Relaxed structures: CdS0.5625Te0.4375/Hg0.5625Cd0.4375S0.75Te0.25 on GaSb(001)

Each layer is strained to the substrate's lattice, and an alloy is one quasirandom cell.

Bulk Hg0.5625Cd0.4375S0.75Te0.25, strained in its (001) plane (7 Cd, 9 Hg, 12 S and 4 Te atoms), relaxed in r2SCAN+rVV10:
32
Lattice="8.6394 0 0 0 8.6394 0 0 0 11.8792" pbc="T T T"
Hg 0.033 8.608 0.49
Cd 0.017 4.307 0.646
Cd 4.119 0.19 0.735
Cd 4.318 4.142 0.875
S 6.56 4.288 2.134
S 2.037 0.025 2.167
Te 6.496 0.042 2.201
S 2.092 4.283 2.151
Hg 2.073 6.478 3.545
Hg 2.049 2.148 3.633
Hg 6.562 6.339 3.715
Cd 6.698 2.344 3.755
Te 4.33 2.236 5.234
S 0.033 6.453 5.209
S 0.055 2.178 5.266
Te 4.266 6.418 5.281
Hg 8.62 8.611 6.614
Hg 0.005 4.339 6.66
Hg 4.354 0.028 6.919
Cd 4.311 4.306 7.105
S 6.576 0.037 8.231
S 2.08 0.053 8.184
S 2.057 4.266 8.235
S 6.571 4.275 8.248
Hg 2.082 6.502 9.487
Hg 6.606 6.494 9.602
Cd 2.131 2.15 9.661
Cd 6.507 2.147 9.704
S 0.02 2.194 11.083
S 4.297 2.199 11.063
S 0.056 6.417 11.084
Te 4.302 6.454 11.152

A superlattice of the two layers (35 Cd, 13 Hg, 32 S and 16 Te atoms), relaxed in r2SCAN:
96
Lattice="8.6394 0 0 0 8.6394 0 0 0 36.3893" pbc="T T T"
Cd 0.112 8.629 0.617
Cd 0.025 4.312 0.863
Cd 4.175 8.628 1.008
Cd 4.32 4.3 1.248
S 2.033 0.027 2.35
Te 6.581 0.008 2.404
S 2.062 4.294 2.428
S 6.586 4.279 2.445
Cd 2.011 6.505 3.708
Cd 2.102 2.139 3.818
Cd 6.658 6.329 3.963
Cd 6.515 2.273 4.056
S 4.233 2.178 5.283
S 0.078 2.172 5.376
S 0.105 6.458 5.403
Te 4.25 6.466 5.38
Cd 0.133 0.002 6.755
Cd 0.154 4.308 6.789
Cd 4.162 0.195 6.896
Cd 4.148 4.13 6.923
S 2.102 0.058 8.408
Te 6.514 0.072 8.405
S 2.104 4.258 8.424
Te 6.514 4.254 8.416
Cd 2.144 6.474 9.724
Cd 2.014 2.166 9.91
Cd 6.451 6.493 10.07
Cd 6.664 2.154 10.267
Te 4.237 2.176 11.639
S 0.126 2.195 11.66
Te 4.194 6.444 11.664
Te 0.088 6.456 11.653
Cd 0.182 0.161 13.179
Cd 0.015 4.168 13.295
Cd 4.12 0.002 13.37
Cd 4.315 4.295 13.463
Te 6.526 0.059 14.793
S 6.529 4.236 14.772
S 2.111 4.253 14.777
S 2.087 0.067 14.881
Cd 2.025 6.441 16.094
Cd 6.636 6.316 16.241
Cd 2.168 2.214 16.321
Cd 6.451 2.298 16.471
S 0.04 2.248 17.745
S 0.062 6.382 17.716
S 4.26 2.245 17.817
Te 4.278 6.415 17.753
Hg 0.022 8.616 18.978
Cd 4.132 0.135 19.246
Cd 0.041 4.321 19.253
Cd 4.278 4.21 19.485
S 2.032 0.021 20.682
Te 6.51 0.036 20.726
S 6.555 4.312 20.705
S 2.076 4.301 20.783
Hg 2.06 6.53 22.133
Hg 2.042 2.107 22.197
Cd 6.698 2.34 22.29
Hg 6.58 6.362 22.295
S 0.043 2.174 23.827
Te 4.333 2.225 23.786
Te 4.27 6.439 23.848
S 0.033 6.463 23.808
Hg 0.013 4.326 25.246
Hg 8.614 8.627 25.219
Hg 4.353 0.038 25.502
Cd 4.306 4.304 25.645
S 6.569 0.039 26.823
S 2.083 0.062 26.781
S 2.069 4.269 26.821
S 6.56 4.277 26.82
Hg 2.078 6.507 28.084
Hg 6.609 6.487 28.194
Cd 2.135 2.16 28.267
Cd 6.508 2.156 28.285
S 0.014 2.188 29.68
S 4.306 2.187 29.671
S 0.051 6.424 29.684
Te 4.305 6.46 29.745
Hg 0.039 8.611 30.999
Cd 8.626 4.303 31.123
Cd 4.131 0.182 31.235
Cd 4.347 4.146 31.337
S 2.096 4.282 32.58
S 2.048 0.029 32.674
Te 6.506 0.037 32.718
S 6.56 4.291 32.65
Hg 2.084 6.437 34.007
Hg 2.08 2.198 34.102
Cd 6.701 2.344 34.276
Hg 6.606 6.346 34.258
S 0.087 6.4 35.726
S 0.086 2.225 35.767
Te 4.321 2.225 35.757
Te 4.26 6.385 35.765
